Relaxed surfaces of Zr2IrCu (Pmc21)

Miller indices refer to the conventional cell with roughly a = 4.3 Å, b = 5.4 Å, c = 6.2 Å. A slab's termination, or an adsorbate's site, needn't be the most stable one. Unless it was free, the lattice is the bulk crystal's, which may come from another functional.

A (102) slab (8 Cu, 8 Ir and 16 Zr atoms), relaxed in r2SCAN with the first 16 atoms held:
32
Lattice="5.3803 0 0 0 10.6318 0 0 0 23.4611" pbc="T T F"
Cu 0.49 0.933 10.037
Cu 4.891 6.249 10.037
Zr 0.67 3.723 10.217
Zr 4.71 9.039 10.217
Zr 3.218 1.448 10.737
Zr 2.162 6.764 10.737
Ir 3.305 4.216 10.887
Ir 2.075 9.532 10.887
Cu 4.891 2.799 12.574
Cu 0.49 8.115 12.574
Zr 0.67 0.273 12.754
Zr 4.71 5.589 12.754
Zr 2.162 3.314 13.274
Zr 3.218 8.63 13.274
Ir 3.305 0.766 13.424
Ir 2.075 6.082 13.424
Cu 0.593 4.306 7.635
Cu 4.787 9.622 7.635
Zr 4.777 1.758 7.754
Zr 0.603 7.074 7.754
Zr 3.3 4.857 8.267
Zr 2.08 10.173 8.267
Ir 2.146 2.233 8.371
Ir 3.235 7.549 8.371
Cu 0.45 4.7 15.126
Cu 4.93 10.016 15.126
Zr 4.771 2.175 15.224
Zr 0.609 7.49 15.224
Zr 3.144 5.228 15.735
Zr 2.237 10.544 15.735
Ir 2.197 2.68 15.75
Ir 3.184 7.996 15.75

A (102) slab (8 Cu, 8 Ir and 16 Zr atoms), relaxed in r2SCAN with the first 16 atoms held:
32
Lattice="5.3803 0 0 0 10.6318 0 0 0 23.4611" pbc="T T F"
Cu 0.593 4.306 6.385
Cu 4.787 9.622 6.385
Zr 4.777 1.758 6.504
Zr 0.603 7.074 6.504
Zr 3.3 4.857 7.017
Zr 2.08 10.173 7.017
Ir 2.146 2.233 7.121
Ir 3.235 7.549 7.121
Cu 0.49 0.933 8.787
Cu 4.891 6.249 8.787
Zr 0.67 3.723 8.967
Zr 4.71 9.039 8.967
Zr 3.218 1.448 9.487
Zr 2.162 6.764 9.487
Ir 3.305 4.216 9.637
Ir 2.075 9.532 9.637
Cu 4.89 2.761 11.308
Cu 0.49 8.077 11.308
Zr 0.649 0.254 11.586
Zr 4.732 5.57 11.586
Zr 2.129 3.36 12.004
Zr 3.251 8.676 12.004
Ir 3.284 0.797 12.275
Ir 2.097 6.113 12.275
Zr 4.766 2.222 13.991
Cu 0.474 4.734 13.97
Zr 0.615 7.538 13.991
Cu 4.907 10.05 13.97
Ir 2.182 2.683 14.482
Ir 3.199 7.999 14.482
Zr 3.158 5.229 14.551
Zr 2.222 10.545 14.551

A (102) slab (8 Cu, 8 Ir and 16 Zr atoms), relaxed in r2SCAN with the first 16 atoms held:
32
Lattice="5.3803 0 0 0 10.6318 0 0 0 23.4611" pbc="T T F"
Ir 2.197 2.68 6.461
Zr 3.144 5.228 6.476
Ir 3.184 7.996 6.461
Zr 2.237 10.544 6.476
Zr 4.771 2.175 6.987
Zr 0.609 7.49 6.987
Cu 0.45 4.7 7.085
Cu 4.93 10.016 7.085
Ir 3.305 0.766 8.787
Ir 2.075 6.082 8.787
Zr 2.162 3.314 8.937
Zr 3.218 8.63 8.937
Zr 0.67 0.273 9.457
Zr 4.71 5.589 9.457
Cu 4.891 2.799 9.637
Cu 0.49 8.115 9.637
Ir 3.328 4.251 11.397
Ir 2.052 9.567 11.397
Zr 3.209 1.459 11.507
Zr 2.171 6.775 11.507
Zr 0.639 3.725 12.044
Zr 4.741 9.041 12.044
Cu 0.475 0.984 12.137
Cu 4.906 6.3 12.137
Ir 2.14 2.243 13.866
Ir 3.241 7.559 13.866
Zr 3.317 4.88 13.976
Zr 2.063 10.196 13.976
Zr 4.772 1.757 14.466
Zr 0.608 7.073 14.466
Cu 0.609 4.305 14.625
Cu 4.772 9.621 14.625

A (102) slab with H added as an adsorbate (16 Cu, 1 H, 16 Ir and 32 Zr atoms), relaxed in r2SCAN with the first 32 atoms held:
65
Lattice="-10.7606 0 0 -5.3803 -10.6318 0 0 0 23.4611" pbc="T T F"
Ir -13.944 -7.952 6.461
Ir -8.564 -7.952 6.461
Zr -12.997 -5.403 6.476
Zr -7.617 -5.403 6.476
Ir -7.577 -2.636 6.461
Ir -2.197 -2.636 6.461
Zr -8.524 -0.087 6.476
Zr -3.144 -0.087 6.476
Zr -11.37 -8.457 6.987
Zr -5.99 -8.457 6.987
Zr -10.151 -3.141 6.987
Zr -4.771 -3.141 6.987
Cu -10.31 -5.931 7.085
Cu -4.93 -5.931 7.085
Cu -5.831 -0.615 7.085
Cu -0.45 -0.615 7.085
Ir -12.835 -9.866 8.787
Ir -7.455 -9.866 8.787
Ir -8.686 -4.55 8.787
Ir -3.305 -4.55 8.787
Zr -13.979 -7.318 8.937
Zr -8.599 -7.318 8.937
Zr -7.542 -2.002 8.937
Zr -2.162 -2.002 8.937
Zr -15.47 -10.359 9.457
Zr -10.09 -10.359 9.457
Zr -11.431 -5.043 9.457
Zr -6.051 -5.043 9.457
Cu -11.25 -7.833 9.637
Cu -5.87 -7.833 9.637
Cu -10.271 -2.517 9.637
Cu -4.891 -2.517 9.637
Ir -12.812 -6.389 11.412
Ir -7.427 -6.379 11.395
Ir -8.699 -1.068 11.399
Ir -3.333 -1.07 11.404
Zr -12.931 -9.176 11.494
Zr -7.556 -9.175 11.505
Zr -8.593 -3.862 11.511
Zr -3.206 -3.871 11.502
Zr -10.124 -6.913 12.029
Zr -4.742 -6.907 12.044
Zr -11.408 -1.588 12.032
Zr -6.025 -1.598 12.049
Cu -10.288 -9.65 12.136
Cu -4.904 -9.647 12.127
Cu -11.228 -4.349 12.156
Cu -5.847 -4.342 12.152
Ir -13.988 -8.373 13.848
Ir -2.102 -3.022 13.831
Ir -8.63 -8.379 13.855
Ir -7.517 -3.057 13.863
Zr -7.459 -5.754 13.974
Zr -12.867 -5.724 14.035
Zr -8.701 -0.423 13.975
Zr -3.335 -0.435 13.981
Zr -5.972 -8.852 14.449
Zr -11.384 -8.839 14.454
Zr -4.742 -3.589 14.465
Zr -10.145 -3.535 14.476
Cu -10.18 -6.293 14.595
Cu -5.992 -1.01 14.633
Cu -0.603 -0.988 14.626
Cu -4.774 -6.342 14.708
H -3.745 -5.216 15.408

A (102) slab with H added as an adsorbate (16 Cu, 1 H, 16 Ir and 32 Zr atoms), relaxed in r2SCAN with the first 32 atoms held:
65
Lattice="-10.7606 0 0 -5.3803 -10.6318 0 0 0 23.4611" pbc="T T F"
Ir -13.944 -7.952 6.461
Ir -8.564 -7.952 6.461
Zr -12.997 -5.403 6.476
Zr -7.617 -5.403 6.476
Ir -7.577 -2.636 6.461
Ir -2.197 -2.636 6.461
Zr -8.524 -0.087 6.476
Zr -3.144 -0.087 6.476
Zr -11.37 -8.457 6.987
Zr -5.99 -8.457 6.987
Zr -10.151 -3.141 6.987
Zr -4.771 -3.141 6.987
Cu -10.31 -5.931 7.085
Cu -4.93 -5.931 7.085
Cu -5.831 -0.615 7.085
Cu -0.45 -0.615 7.085
Ir -12.835 -9.866 8.787
Ir -7.455 -9.866 8.787
Ir -8.686 -4.55 8.787
Ir -3.305 -4.55 8.787
Zr -13.979 -7.318 8.937
Zr -8.599 -7.318 8.937
Zr -7.542 -2.002 8.937
Zr -2.162 -2.002 8.937
Zr -15.47 -10.359 9.457
Zr -10.09 -10.359 9.457
Zr -11.431 -5.043 9.457
Zr -6.051 -5.043 9.457
Cu -11.25 -7.833 9.637
Cu -5.87 -7.833 9.637
Cu -10.271 -2.517 9.637
Cu -4.891 -2.517 9.637
Ir -12.824 -6.382 11.399
Ir -7.436 -6.392 11.394
Ir -8.702 -1.076 11.405
Ir -3.322 -1.065 11.396
Zr -12.93 -9.178 11.504
Zr -7.547 -9.18 11.508
Zr -8.596 -3.88 11.494
Zr -3.202 -3.849 11.523
Zr -10.132 -6.91 12.037
Zr -4.743 -6.903 12.039
Zr -11.383 -1.599 12.033
Zr -6.013 -1.594 12.037
Cu -10.284 -9.657 12.142
Cu -4.901 -9.655 12.144
Cu -5.862 -4.34 12.125
Cu -11.258 -4.33 12.153
Ir -7.517 -3.078 13.847
Ir -13.997 -8.384 13.863
Ir -8.629 -8.397 13.862
Ir -2.074 -3.102 13.943
Zr -12.831 -5.772 13.982
Zr -7.456 -5.757 13.973
Zr -8.681 -0.427 13.98
Zr -3.314 -0.427 13.976
Zr -10.153 -3.57 14.443
Zr -11.365 -8.884 14.471
Zr -5.988 -8.863 14.464
Zr -4.842 -3.582 14.459
Cu -10.159 -6.336 14.618
Cu -4.789 -6.325 14.619
Cu -5.988 -1.01 14.62
Cu -0.573 -0.976 14.599
H -3.093 -2.433 15.164

A (102) slab with H added as an adsorbate (16 Cu, 1 H, 16 Ir and 32 Zr atoms), relaxed in r2SCAN with the first 32 atoms held:
65
Lattice="-10.7606 0 0 -5.3803 -10.6318 0 0 0 23.4611" pbc="T T F"
Cu -10.167 -6.326 6.385
Cu -4.787 -6.326 6.385
Cu -5.973 -1.01 6.385
Cu -0.593 -1.01 6.385
Zr -11.364 -8.874 6.504
Zr -5.984 -8.874 6.504
Zr -10.157 -3.558 6.504
Zr -4.777 -3.558 6.504
Zr -12.84 -5.775 7.017
Zr -7.46 -5.775 7.017
Zr -8.681 -0.459 7.017
Zr -3.3 -0.459 7.017
Ir -13.995 -8.399 7.121
Ir -8.615 -8.399 7.121
Ir -7.526 -3.083 7.121
Ir -2.146 -3.083 7.121
Cu -15.651 -9.698 8.787
Cu -10.271 -9.698 8.787
Cu -11.25 -4.383 8.787
Cu -5.87 -4.383 8.787
Zr -10.09 -6.909 8.967
Zr -4.71 -6.909 8.967
Zr -11.431 -1.593 8.967
Zr -6.051 -1.593 8.967
Zr -12.923 -9.184 9.487
Zr -7.542 -9.184 9.487
Zr -8.599 -3.868 9.487
Zr -3.218 -3.868 9.487
Ir -12.835 -6.416 9.637
Ir -7.455 -6.416 9.637
Ir -8.686 -1.1 9.637
Ir -3.305 -1.1 9.637
Cu -11.247 -7.873 11.309
Cu -5.874 -7.849 11.325
Cu -4.883 -2.55 11.315
Cu -10.263 -2.549 11.317
Zr -15.48 -10.357 11.609
Zr -10.113 -10.38 11.577
Zr -11.396 -5.064 11.585
Zr -6.034 -5.051 11.572
Zr -13.996 -7.253 11.96
Zr -8.629 -7.284 12.001
Zr -7.51 -1.965 12.001
Zr -2.121 -1.961 12.006
Ir -12.891 -9.825 12.275
Ir -7.463 -9.844 12.28
Ir -8.667 -4.528 12.278
Ir -3.285 -4.524 12.267
Cu -4.934 -5.938 13.887
Cu -5.852 -0.608 13.947
Zr -11.345 -8.446 13.991
Zr -5.969 -8.45 14.008
Cu -10.297 -5.919 13.969
Zr -10.147 -3.116 13.996
Zr -4.759 -3.116 13.992
Cu -0.471 -0.615 13.979
Ir -13.915 -8.065 14.51
Ir -8.574 -7.986 14.468
Zr -13.006 -5.438 14.541
Zr -7.608 -5.435 14.547
Ir -7.552 -2.667 14.474
Ir -2.183 -2.67 14.479
Zr -3.155 -0.114 14.545
Zr -8.532 -0.129 14.582
H -13.863 -7.137 15.874

A (102) slab with H added as an adsorbate (16 Cu, 1 H, 16 Ir and 32 Zr atoms), relaxed in r2SCAN with the first 32 atoms held:
65
Lattice="-10.7606 0 0 -5.3803 -10.6318 0 0 0 23.4611" pbc="T T F"
Ir -13.944 -7.952 6.461
Ir -8.564 -7.952 6.461
Zr -12.997 -5.403 6.476
Zr -7.617 -5.403 6.476
Ir -7.577 -2.636 6.461
Ir -2.197 -2.636 6.461
Zr -8.524 -0.087 6.476
Zr -3.144 -0.087 6.476
Zr -11.37 -8.457 6.987
Zr -5.99 -8.457 6.987
Zr -10.151 -3.141 6.987
Zr -4.771 -3.141 6.987
Cu -10.31 -5.931 7.085
Cu -4.93 -5.931 7.085
Cu -5.831 -0.615 7.085
Cu -0.45 -0.615 7.085
Ir -12.835 -9.866 8.787
Ir -7.455 -9.866 8.787
Ir -8.686 -4.55 8.787
Ir -3.305 -4.55 8.787
Zr -13.979 -7.318 8.937
Zr -8.599 -7.318 8.937
Zr -7.542 -2.002 8.937
Zr -2.162 -2.002 8.937
Zr -15.47 -10.359 9.457
Zr -10.09 -10.359 9.457
Zr -11.431 -5.043 9.457
Zr -6.051 -5.043 9.457
Cu -11.25 -7.833 9.637
Cu -5.87 -7.833 9.637
Cu -10.271 -2.517 9.637
Cu -4.891 -2.517 9.637
Ir -12.82 -6.379 11.394
Ir -8.696 -1.077 11.405
Ir -3.33 -1.066 11.403
Zr -12.927 -9.172 11.498
Zr -7.529 -9.215 11.479
Ir -7.432 -6.434 11.481
Zr -8.572 -3.884 11.502
Zr -3.203 -3.855 11.508
Zr -10.115 -6.906 12.019
Zr -4.73 -6.895 12.018
Zr -11.377 -1.598 12.035
Zr -6.015 -1.592 12.036
Cu -4.887 -9.648 12.131
Cu -10.271 -9.641 12.159
Cu -11.222 -4.343 12.155
Cu -5.858 -4.348 12.155
Ir -13.996 -8.355 13.845
Ir -8.54 -8.297 13.862
Ir -7.512 -3.035 13.86
Ir -2.148 -3.047 13.856
Zr -12.832 -5.737 13.978
Zr -7.459 -5.709 14.043
Zr -3.287 -0.464 13.972
Zr -8.669 -0.404 13.982
Zr -11.369 -8.807 14.443
Zr -5.96 -8.83 14.441
Zr -10.156 -3.5 14.466
Zr -4.777 -3.525 14.475
Cu -4.773 -6.29 14.62
Cu -10.178 -6.241 14.57
Cu -5.96 -0.964 14.602
Cu -0.588 -0.967 14.6
H -9.143 -9.178 15.184
